Relaxed structures: Au3Ca on amorphous SiO2

The learned potential PET-MAD made the oxide and the electrode by melting and quenching. DFT then relaxed the atoms toward forces of 0.1 eV/Å.

A periodic stack of oxide and electrode (Au38Ca13O68Si34), relaxed in r2SCAN:
153
Lattice="10.5 0 0 0 10.5 0 0 0 25.9339" pbc="T T T"
O 6.674 7.367 0.157
O 5.147 5.195 0.359
Si 3.202 8.306 0.51
Si 4.953 3.651 0.795
O 9.116 3.686 0.943
O 6.443 3.034 0.952
Si 10.497 4.565 1.004
O 6.903 9.916 1.007
Si 5.645 6.556 1.084
O 1.31 3.678 1.332
O 4.349 7.491 1.309
O 2.535 9.308 1.574
Si 7.859 3.032 1.759
O 2.405 1.41 1.964
O 8.213 1.49 2.074
O 3.952 3.577 2.072
O 10.268 5.687 2.14
Si 7.571 0.025 2.349
Si 2.435 2.993 2.268
O 6.438 6.177 2.442
Si 2.18 10.461 2.638
O 8.709 9.48 2.791
O 7.57 3.866 3.124
O 0.655 10.277 3.09
O 6.439 0.142 3.496
Si 7.167 5.351 3.633
Si 10.117 6.224 3.658
O 10.497 7.784 3.688
Si 10.019 9.325 3.725
O 2.072 3.3 3.805
O 3.114 10.404 3.962
O 8.555 6.041 4.121
O 4.511 7.514 4.456
O 0.703 5.45 4.58
O 6.024 5.28 4.808
Si 1.887 4.413 4.961
Si 6.382 0.228 5.12
O 3.328 5.178 5.16
Si 4.659 6.054 5.203
O 9.701 9.746 5.229
Si 3.49 0.325 5.465
O 4.974 0.994 5.474
O 7.718 0.908 5.675
O 6.191 9.197 5.715
Si 4.836 8.342 5.849
O 10.287 1.689 5.986
Si 9.223 0.455 6.23
O 2.373 1.099 6.319
O 1.537 3.637 6.306
O 3.652 9.376 6.31
O 4.853 6.885 6.694
Si 1.096 2.159 6.871
O 9.194 10.482 7.72
Ca 2.622 10.332 8.487
Ca 4.638 6.158 9.022
Au 6.529 3.184 9.1
Au 1.041 2.259 9.236
Au 3.777 2.844 9.497
Ca 8.558 0.784 9.586
Au 9.205 3.749 9.568
Au 5.397 0.658 9.675
Au 7.503 5.947 9.741
Au 9.408 8.346 9.655
Au 6.677 8.642 9.735
Au 1.956 5.007 9.879
Au 1.57 7.921 10.265
Au 4.077 8.854 10.611
Au 10.115 5.958 10.915
Au 1.388 0.186 11.174
Au 5.523 6.645 11.815
Ca 6.949 3.786 11.916
Au 3.786 4.412 11.896
Au 6.823 0.71 12.247
Ca 0.832 3.467 12.3
Ca 8.298 8.147 12.329
Ca 3.919 1.276 12.386
Au 9.529 0.777 12.474
Au 0.807 6.939 13.254
Au 9.128 5.221 13.351
Au 5.257 9.026 13.46
Au 2.517 9.094 13.515
Au 1.321 1.095 14.016
Au 4.95 3.526 14.162
Au 6.712 6.42 14.313
Ca 3.698 6.368 14.427
Au 10.202 9.266 14.425
Ca 8.148 1.165 15.041
Au 7.577 3.894 15.127
Au 10.404 3.287 15.234
Au 7.469 8.906 15.174
Au 2.729 2.691 15.719
Au 1.645 7.899 16.04
Ca 9.358 6.468 16.071
Ca 3.705 10.232 16.099
Au 1.68 5.203 16.405
Au 5.57 2.365 16.576
Au 5.565 5.159 16.708
Au 5.536 7.804 16.882
Au 9.296 9.417 17.12
Au 6.592 10.492 17.356
Au 3.506 3.976 18.14
O 8.941 6.297 18.133
Ca 2.787 6.891 18.783
Au 4.596 9.406 18.948
Si 0.037 9.164 19.047
O 0.642 2.31 19.419
O 0.459 7.561 19.433
O 1.364 10.198 19.385
Ca 4.952 1.883 19.516
Si 9.752 6.372 19.456
O 0.182 5.034 19.729
Si 1.334 1.072 20.234
Si 0.058 3.551 20.303
O 9.546 9.396 20.357
O 9.011 3.185 20.586
O 8.749 6.531 20.761
O 2.724 1.805 20.862
O 6.469 2.777 21.157
O 3.423 7.002 21.237
O 6.255 7.568 21.358
Si 8.052 2.338 21.533
O 0.433 0.763 21.568
O 8.27 0.773 21.563
Si 9.599 10.337 21.632
O 0.883 3.51 21.723
O 3.332 4.409 21.734
Si 7.557 6.668 21.816
Si 2.414 3.066 21.925
Si 4.782 7.65 22.018
O 6.85 5.251 22.19
Si 3.262 5.851 22.476
Si 6.532 3.744 22.556
O 4.466 9.101 22.641
O 7.92 3.01 23.029
O 9.583 9.562 23.021
O 4.598 6.475 23.196
O 8.178 7.304 23.172
O 2.77 2.538 23.407
O 5.264 3.435 23.463
O 2.042 5.857 23.526
O 4.691 0.854 23.92
Si 9.273 8.253 23.889
Si 4.216 2.369 24.11
O 0.161 7.493 24.114
Si 4.798 9.759 24.087
O 6.32 9.4 24.461
Si 1.184 6.462 24.783
O 3.803 9.192 25.224
O 8.702 8.757 25.318
O 0.341 5.297 25.529
O 4.129 2.784 25.646
Si 7.151 8.867 25.74
O 2.141 7.239 25.835

A periodic stack of oxide and electrode (Au38Ca13O68Si34), relaxed in r2SCAN:
153
Lattice="10.5 0 0 0 10.5 0 0 0 27.0561" pbc="T T T"
Si 9.243 7.884 0.871
O 7.711 8.379 1.033
O 3.165 0.722 1.122
O 6.761 0.558 1.22
Si 6.486 9.432 1.183
Si 5.879 1.913 1.331
O 10.1 9.17 1.298
O 9.796 6.625 1.741
O 6.485 3.399 1.773
O 0.842 0.723 2.015
O 1.982 6.418 2.119
O 4.038 4.651 2.204
Si 2.366 1.011 2.503
Si 10.257 10.18 2.52
O 4.778 2.05 2.587
Si 0.479 6.075 2.716
O 5.93 9.138 2.664
Si 5.174 3.647 2.793
O 0.378 4.467 2.915
Si 3.379 5.993 2.861
O 4.576 7.062 2.941
O 8.885 0.398 3.025
O 2.063 2.457 3.215
O 2.958 10.491 3.635
Si 5.678 7.953 3.739
O 0.364 9.443 3.83
Si 0.796 3.241 3.899
O 9.92 2.437 4.25
O 0.28 6.731 4.181
O 7.033 7.125 4.2
O 5.435 4.107 4.304
Si 8.824 1.228 4.438
O 2.906 5.768 4.378
O 7.276 1.606 4.77
O 5.127 8.557 5.11
Si 3.217 0.245 5.231
O 4.401 1.387 5.205
O 1.457 3.77 5.298
Si 0.316 9.892 5.381
O 9.452 0.251 5.603
Si 2.396 5.026 5.694
O 1.604 0.347 5.779
Si 5.948 1.465 5.778
Si 7.388 6.811 5.786
Si 0.082 6.914 5.768
Si 5.396 4.327 5.927
O 9.009 6.518 6.052
O 6.455 5.522 6.217
O 0.347 8.483 6.203
O 3.828 4.646 6.426
O 1.334 6.045 6.494
O 3.685 9.794 6.458
O 6.191 0.105 6.612
O 5.919 2.913 6.559
O 7.012 8.072 6.739
Si 5.387 9.106 6.699
Ca 2.292 10.022 8.311
Ca 7.756 7.823 8.974
Au 4.777 8.501 8.962
Au 10.098 3.415 9.199
Ca 2.142 5.734 9.392
Au 4.853 3.633 9.54
Au 7.417 4.695 9.463
Au 2.26 2.605 9.562
Ca 7.582 1.777 9.748
Au 0.177 8.385 9.789
Au 10.471 0.728 9.919
Au 4.783 0.811 9.908
Au 9.75 5.85 10.433
Au 5.238 6.291 10.491
Au 2.852 8.127 11.001
Au 8.534 9.78 11.284
Au 2.484 0.455 11.465
Ca 0.264 2.995 12.086
Au 7.814 7.224 12.056
Au 7.901 4.391 12.245
Ca 5.419 9.189 12.22
Au 1.235 6.223 12.339
Ca 4.812 2.918 12.412
Au 7.795 1.734 12.743
Ca 0.654 9.228 13.212
Au 5.637 5.888 13.312
Au 3.174 7.509 13.912
Au 2.248 1.583 13.975
Au 2.593 4.473 14
Au 8.14 9.744 14.065
Au 10.253 4.871 14.328
Au 9.983 1.337 14.623
Au 5.968 0.779 14.702
Au 9.132 7.327 14.686
Au 5.966 8.27 15.135
Ca 7.484 3.795 15.162
Au 4.363 2.92 15.429
Ca 3.522 9.883 15.811
Au 4.608 5.852 15.865
Au 0.937 8.233 16.292
Ca 1.084 3.318 16.509
Au 7.159 6.456 16.932
Ca 8.598 9.27 17.033
Au 0.899 0.335 17.099
Au 9.927 5.974 17.125
Au 2.223 5.907 17.171
Au 9.019 1.691 17.414
Au 6.232 1.857 17.409
Au 3.358 1.66 17.783
Au 7.98 4.114 18.031
Ca 5.008 4.431 18.352
O 9.064 9.12 19.453
O 1.542 8.474 20.211
O 7.032 7.627 20.316
Si 0.043 9.082 20.33
O 0.255 0.163 20.562
O 4.3 8.182 20.63
Si 8.23 8.612 20.827
O 5.217 5.722 20.919
O 2.676 6.204 20.883
Si 5.628 7.328 21.091
Si 2.743 7.815 21.073
O 1.035 2.464 21.512
O 9.705 8.231 21.496
O 3.329 3.83 21.656
Si 3.801 5.368 21.704
Si 0.497 0.992 21.9
O 7.511 9.526 21.993
Si 1.928 3.455 22.42
O 5.92 7.649 22.658
O 2.617 8.076 22.687
O 1.121 4.813 22.819
O 1.459 0.178 22.977
O 9.724 0.931 22.963
O 3.959 5.917 23.221
Si 6.859 8.803 23.326
O 2.291 2.719 23.806
Si 3.179 7.175 23.938
Si 0.229 0.219 24.087
O 10.045 6.457 24.168
O 8.023 8.113 24.2
Si 0.807 5.449 24.296
O 5.957 9.703 24.329
O 10.341 9.246 24.613
O 2.008 6.436 24.781
Si 9.494 7.852 24.806
O 4.027 8.072 24.979
O 0.508 1.342 25.237
Si 1.458 2.681 25.2
O 0.683 4.132 25.286
Si 4.832 9.395 25.488
O 3.803 0.147 25.657
O 2.557 2.477 26.351
O 9.461 7.543 26.379
Si 3.626 1.337 26.761
O 5.522 9.148 26.945
O 5.076 2.03 26.98
